Relaxed crystal structures

FePd2Au (P4/mmm), relaxed in r2SCAN:
{"group": "P4/mmm", "cell": {"a": 3.984, "c": 3.791}, "sites": [["Fe", "1a", 0, 0, 0], ["Au", "1c", 0.5, 0.5, 0], ["Pd", "2e", 0, 0.5, 0.5]]}

FePd6Au (Fm-3m), relaxed in r2SCAN:
{"group": "Fm-3m", "cell": {"a": 7.828}, "sites": [["Fe", "4a", 0, 0, 0], ["Au", "4b", 0.5, 0.5, 0.5], ["Pd", "24d", 0, 0.25, 0.25]]}

FePd6Pt (Fm-3m), relaxed in r2SCAN:
{"group": "Fm-3m", "cell": {"a": 7.78}, "sites": [["Fe", "4a", 0, 0, 0], ["Pt", "4b", 0.5, 0.5, 0.5], ["Pd", "24d", 0, 0.25, 0.25]]}

FePt6Cu (Fm-3m), relaxed in r2SCAN:
{"group": "Fm-3m", "cell": {"a": 7.749}, "sites": [["Fe", "4a", 0, 0, 0], ["Cu", "4b", 0.5, 0.5, 0.5], ["Pt", "24d", 0, 0.25, 0.25]]}

NaFePd6 (Fm-3m), relaxed in r2SCAN:
{"group": "Fm-3m", "cell": {"a": 7.808}, "sites": [["Fe", "4a", 0, 0, 0], ["Na", "4b", 0.5, 0.5, 0.5], ["Pd", "24d", 0, 0.25, 0.25]]}

Fe2Pd6B (Fm-3m), relaxed in r2SCAN:
{"group": "Fm-3m", "cell": {"a": 7.951}, "sites": [["Fe", "8c", 0.25, 0.25, 0.25], ["B", "4a", 0, 0, 0], ["Pd", "24e", 0.2564, 0, 0]]}

FeRhPd6 (Fm-3m), relaxed in r2SCAN:
{"group": "Fm-3m", "cell": {"a": 7.755}, "sites": [["Fe", "4a", 0, 0, 0], ["Rh", "4b", 0.5, 0.5, 0.5], ["Pd", "24d", 0, 0.25, 0.25]]}

FePd6Ag (Fm-3m), relaxed in r2SCAN:
{"group": "Fm-3m", "cell": {"a": 7.816}, "sites": [["Fe", "4a", 0, 0, 0], ["Ag", "4b", 0.5, 0.5, 0.5], ["Pd", "24d", 0, 0.25, 0.25]]}

FePd6Au (P4/mmm), relaxed in r2SCAN:
{"group": "P4/mmm", "cell": {"a": 3.916, "c": 7.805}, "sites": [["Fe", "1a", 0, 0, 0], ["Pd", "1c", 0.5, 0.5, 0], ["Pd", "1d", 0.5, 0.5, 0.5], ["Pd", "4i", 0, 0.5, 0.2374], ["Au", "1b", 0, 0, 0.5]]}

FePd6Au (C2/m), relaxed in r2SCAN:
{"group": "C2/m", "cell": {"a": 8.778, "b": 3.908, "c": 7.792, "beta": 116.25}, "sites": [["Fe", "2a", 0, 0, 0], ["Au", "2c", 0, 0, 0.5], ["Pd", "4i", 0.751, 0, 0.1209], ["Pd", "4i", 0.5012, 0, 0.2377], ["Pd", "4i", 0.2473, 0, 0.3673]]}

FePd6Au (I41/amd), relaxed in r2SCAN:
{"group": "I4_1/amd", "origin": 1, "cell": {"a": 5.576, "c": 15.441}, "sites": [["Fe", "4a", 0, 0, 0], ["Au", "4b", 0, 0, 0.5], ["Pd", "8e", 0, 0, 0.2511], ["Pd", "16f", 0.2419, 0.25, 0.125]]}
